Relaxed crystal structures

CsNdNb2O7 (P4/mmm), relaxed in r2SCAN:
{"group": "P4/mmm", "cell": {"a": 3.889, "c": 11.315}, "sites": [["Cs", "1a", 0, 0, 0], ["Nd", "1b", 0, 0, 0.5], ["Nb", "2h", 0.5, 0.5, 0.3027], ["O", "1d", 0.5, 0.5, 0.5], ["O", "2h", 0.5, 0.5, 0.1457], ["O", "4i", 0, 0.5, 0.341]]}

Zn2ScNbO6 (R3), relaxed in r2SCAN:
{"group": "R3", "cell": {"a": 5.226, "c": 14.128}, "sites": [["Zn", "3a", 0, 0, 0.281], ["Zn", "3a", 0, 0, 0.8002], ["Nb", "3a", 0, 0, 0.013], ["Sc", "3a", 0, 0, 0.5109], ["O", "9b", 0.0276, 0.3355, 0.0779], ["O", "9b", 0.636, 0.9569, 0.58]]}

Mg2ScNbO6 (R3), relaxed in PBEsol:
{"group": "R3", "cell": {"a": 5.199, "c": 14.009}, "sites": [["Mg", "3a", 0, 0, 0.2948], ["Mg", "3a", 0, 0, 0.7978], ["Nb", "3a", 0, 0, 0.0057], ["Sc", "3a", 0, 0, 0.51], ["O", "9b", 0.0343, 0.3448, 0.0684], ["O", "9b", 0.631, 0.9584, 0.5721]]}

Mg2GaNbO6 (R3), relaxed in r2SCAN:
{"group": "R3", "cell": {"a": 5.116, "c": 13.764}, "sites": [["Mg", "3a", 0, 0, 0.292], ["Mg", "3a", 0, 0, 0.7965], ["Nb", "3a", 0, 0, 0.0049], ["Ga", "3a", 0, 0, 0.5087], ["O", "9b", 0.0406, 0.3508, 0.0683], ["O", "9b", 0.6447, 0.9588, 0.5686]]}

SrNbO2N (I4cm), relaxed in r2SCAN:
{"group": "I4cm", "cell": {"a": 5.577, "c": 8.631}, "sites": [["Sr", "4b", 0.5, 0, 0.272], ["Nb", "4a", 0, 0, 0.0345], ["N", "4a", 0, 0, 0.2459], ["O", "8c", 0.1994, 0.6994, 0.003]]}

CaNbO2N (Cc), relaxed in r2SCAN:
{"group": "Cc", "cell": {"a": 10.007, "b": 5.452, "c": 5.506, "beta": 122.19}, "sites": [["Ca", "4a", 0, 0.2427, 0], ["Nb", "4a", 0.2484, 0.2461, 0.7118], ["O", "4a", 0.1781, 0.0414, 0.9209], ["O", "4a", 0.2457, 0.4327, 0.3811], ["N", "4a", 0.4594, 0.1867, 0.9143]]}

CaNbO2N (I4cm), relaxed in r2SCAN:
{"group": "I4cm", "cell": {"a": 5.436, "c": 8.412}, "sites": [["Ca", "4b", 0.5, 0, 0.272], ["Nb", "4a", 0, 0, 0.0345], ["N", "4a", 0, 0, 0.254], ["O", "8c", 0.1774, 0.6774, 0.006]]}
